Relaxed crystal structures

TiRh6Be5 (Cmmm), relaxed in r2SCAN:
{"group": "Cmmm", "cell": {"a": 4.014, "b": 11.887, "c": 5.673}, "sites": [["Ti", "2a", 0, 0, 0], ["Rh", "4l", 0, 0.5, 0.2622], ["Rh", "8n", 0, 0.1712, 0.2555], ["Be", "2d", 0, 0, 0.5], ["Be", "4i", 0, 0.3347, 0], ["Be", "4j", 0, 0.3351, 0.5]]}

TiRh11 (P-3m1), relaxed in r2SCAN:
{"group": "P-3m1", "cell": {"a": 5.383, "c": 6.597}, "sites": [["Ti", "1a", 0, 0, 0], ["Rh", "3e", 0.5, 0, 0], ["Rh", "2d", "1/3", "2/3", 0.3242], ["Rh", "6i", 0.8335, 0.1665, 0.3327]]}

TiRh3Ir8 (P-3m1), relaxed in r2SCAN:
{"group": "P-3m1", "cell": {"a": 5.42, "c": 6.656}, "sites": [["Ti", "1a", 0, 0, 0], ["Rh", "3e", 0.5, 0, 0], ["Ir", "2d", "1/3", "2/3", 0.3237], ["Ir", "6i", 0.8332, 0.1668, 0.3334]]}

Rh4Be3 (I4/mmm), relaxed in LDA:
{"group": "I4/mmm", "cell": {"a": 2.722, "c": 20.05}, "sites": [["Be", "2a", 0, 0, 0], ["Be", "4e", 0, 0, 0.1342], ["Rh", "4e", 0, 0, 0.4324], ["Rh", "4e", 0, 0, 0.2962]]}

Rh3PdBe3 (I4mm), relaxed in r2SCAN:
{"group": "I4mm", "cell": {"a": 2.765, "c": 20.484}, "sites": [["Rh", "2a", 0, 0, 0], ["Rh", "2a", 0, 0, 0.1332], ["Rh", "2a", 0, 0, 0.2669], ["Pd", "2a", 0, 0, 0.4026], ["Be", "2a", 0, 0, 0.5667], ["Be", "2a", 0, 0, 0.7], ["Be", "2a", 0, 0, 0.8308]]}

Rh4Pd2Be5 (I4mm), relaxed in r2SCAN:
{"group": "I4mm", "cell": {"a": 2.775, "c": 31.589}, "sites": [["Rh", "2a", 0, 0, 0], ["Rh", "2a", 0, 0, 0.0864], ["Pd", "2a", 0, 0, 0.1744], ["Rh", "2a", 0, 0, 0.2625], ["Rh", "2a", 0, 0, 0.3494], ["Pd", "2a", 0, 0, 0.437], ["Be", "2a", 0, 0, 0.5429], ["Be", "2a", 0, 0, 0.627], ["Be", "2a", 0, 0, 0.722], ["Be", "2a", 0, 0, 0.806], ["Be", "2a", 0, 0, 0.8906]]}

Rh2Pd2Be3 (I4mm), relaxed in LDA:
{"group": "I4mm", "cell": {"a": 2.738, "c": 20.328}, "sites": [["Rh", "2a", 0, 0, 0], ["Pd", "2a", 0, 0, 0.1344], ["Rh", "2a", 0, 0, 0.2688], ["Pd", "2a", 0, 0, 0.4035], ["Be", "2a", 0, 0, 0.5618], ["Be", "2a", 0, 0, 0.7062], ["Be", "2a", 0, 0, 0.8338]]}

Rh3Pd2Be3 (P4/mmm), relaxed in LDA:
{"group": "P4/mmm", "cell": {"a": 2.722, "c": 12.084}, "sites": [["Be", "1c", 0.5, 0.5, 0], ["Rh", "2g", 0, 0, 0.1123], ["Be", "2h", 0.5, 0.5, 0.2211], ["Pd", "2g", 0, 0, 0.3392], ["Rh", "1d", 0.5, 0.5, 0.5]]}

Rh4Pt2Be5 (I4mm), relaxed in LDA:
{"group": "I4mm", "cell": {"a": 2.741, "c": 31.352}, "sites": [["Rh", "2a", 0, 0, 0], ["Rh", "2a", 0, 0, 0.0861], ["Pt", "2a", 0, 0, 0.1744], ["Rh", "2a", 0, 0, 0.2628], ["Rh", "2a", 0, 0, 0.349], ["Pt", "2a", 0, 0, 0.4369], ["Be", "2a", 0, 0, 0.543], ["Be", "2a", 0, 0, 0.6277], ["Be", "2a", 0, 0, 0.7213], ["Be", "2a", 0, 0, 0.8059], ["Be", "2a", 0, 0, 0.8915]]}

Rh4Pd2Be5 (I4/mmm), relaxed in r2SCAN:
{"group": "I4/mmm", "cell": {"a": 2.774, "c": 31.571}, "sites": [["Be", "2a", 0, 0, 0], ["Be", "4e", 0, 0, 0.0837], ["Be", "4e", 0, 0, 0.1785], ["Rh", "4e", 0, 0, 0.4565], ["Pd", "4e", 0, 0, 0.3686], ["Rh", "4e", 0, 0, 0.2801]]}

Rh4Pd2Be5 (Cmmm), relaxed in r2SCAN:
{"group": "Cmmm", "cell": {"a": 3.881, "b": 11.695, "c": 5.518}, "sites": [["Pd", "4l", 0, 0.5, 0.2457], ["Rh", "8n", 0, 0.1635, 0.246], ["Be", "2d", 0, 0, 0.5], ["Be", "4i", 0, 0.3285, 0], ["Be", "4j", 0, 0.3222, 0.5]]}
